Relaxed crystal structures

Na2Co(SeO4)2·2H2O (P-1), relaxed in r2SCAN+U:
{"group": "P-1", "cell": {"a": 5.526, "b": 5.941, "c": 7.168, "alpha": 108.55, "beta": 98.61, "gamma": 107.55}, "sites": [["Na", "2i", 0.3444, 0.719, 0.2506], ["Co", "1a", 0, 0, 0], ["H", "2i", 0.0807, 0.1557, 0.7014], ["H", "2i", 0.1399, 0.1217, 0.3907], ["Se", "2i", 0.3288, 0.6662, 0.7603], ["O", "2i", 0.0695, 0.9585, 0.2721], ["O", "2i", 0.0785, 0.6625, 0.8649], ["O", "2i", 0.2844, 0.3657, 0.6284], ["O", "2i", 0.3508, 0.8311, 0.6167], ["O", "2i", 0.4024, 0.2277, 0.0486]]}

NaCo3O4 (I-42m), relaxed in r2SCAN+U:
{"group": "I-42m", "cell": {"a": 4.748, "c": 8.775}, "sites": [["Na", "2a", 0, 0, 0], ["Co", "2b", 0, 0, 0.5], ["Co", "4d", 0, 0.5, 0.25], ["O", "8i", 0.2846, 0.2846, 0.1344]]}
